Relaxed surfaces of NiPt (P4/mmm)

Miller indices refer to the conventional cell with roughly a = 2.7 Å, c = 3.6 Å. A slab's termination, or an adsorbate's site, needn't be the most stable one. Unless it was free, the lattice is the bulk crystal's, which may come from another functional.

A (101) slab with CO added as an adsorbate (CNi8OPt8, net moment 9.3 μB), relaxed in RPBE with the first 8 atoms held:
18
Lattice="2.7379 4.572 0 -2.7379 4.572 0 0 0 20.798" pbc="T T F"
Ni 0 4.53 5.912
Pt -1.369 6.848 5.873
Pt 1.369 6.848 5.873
Ni 0 9.102 5.912
Ni 0 2.919 8.052
Pt -1.369 5.207 8.075
Pt 1.369 5.207 8.075
Ni 0 7.491 8.052
Ni 0 1.285 10.25
Pt -1.368 3.567 10.233
Pt 1.368 3.567 10.233
Ni 0 5.864 10.25
Ni 0 4.232 12.444
Ni 0 8.807 12.353
Pt -1.388 6.5 12.506
Pt 1.388 6.5 12.506
C 0 5.618 13.845
O 0 5.561 15.034

A (101) slab with CO added as an adsorbate (CNi8OPt8, net moment 8.8 μB), relaxed in RPBE with the first 8 atoms held:
18
Lattice="2.7379 4.572 0 -2.7379 4.572 0 0 0 20.798" pbc="T T F"
Ni 0 4.53 5.912
Pt -1.369 6.848 5.873
Pt 1.369 6.848 5.873
Ni 0 9.102 5.912
Ni 0 2.919 8.052
Pt -1.369 5.207 8.075
Pt 1.369 5.207 8.075
Ni 0 7.491 8.052
Ni 0.017 1.289 10.229
Pt -1.369 3.561 10.214
Ni -0.017 5.861 10.229
Pt 1.369 3.589 10.272
Pt 1.369 6.412 12.369
Ni -0.057 4.182 12.476
Pt -1.369 6.49 12.491
Ni 0.057 8.754 12.476
C -1.368 4.856 13.817
O -1.368 4.766 15.001

A (101) slab with CO added as an adsorbate (CNi8OPt8, net moment 8.4 μB), relaxed in RPBE with the first 8 atoms held:
18
Lattice="2.7379 4.572 0 -2.7379 4.572 0 0 0 20.798" pbc="T T F"
Ni 0 4.53 5.912
Pt -1.369 6.848 5.873
Pt 1.369 6.848 5.873
Ni 0 9.102 5.912
Ni 0 2.919 8.052
Pt -1.369 5.207 8.075
Pt 1.369 5.207 8.075
Ni 0 7.491 8.052
Ni 0.004 1.296 10.244
Pt -1.369 3.566 10.207
Pt 1.369 3.593 10.244
Ni -0.004 5.867 10.244
Pt -1.369 6.515 12.39
Ni -0.052 4.237 12.455
Pt 1.369 6.451 12.494
Ni 0.052 8.809 12.455
C -1.37 3.587 13.768
O -1.369 3.623 14.957
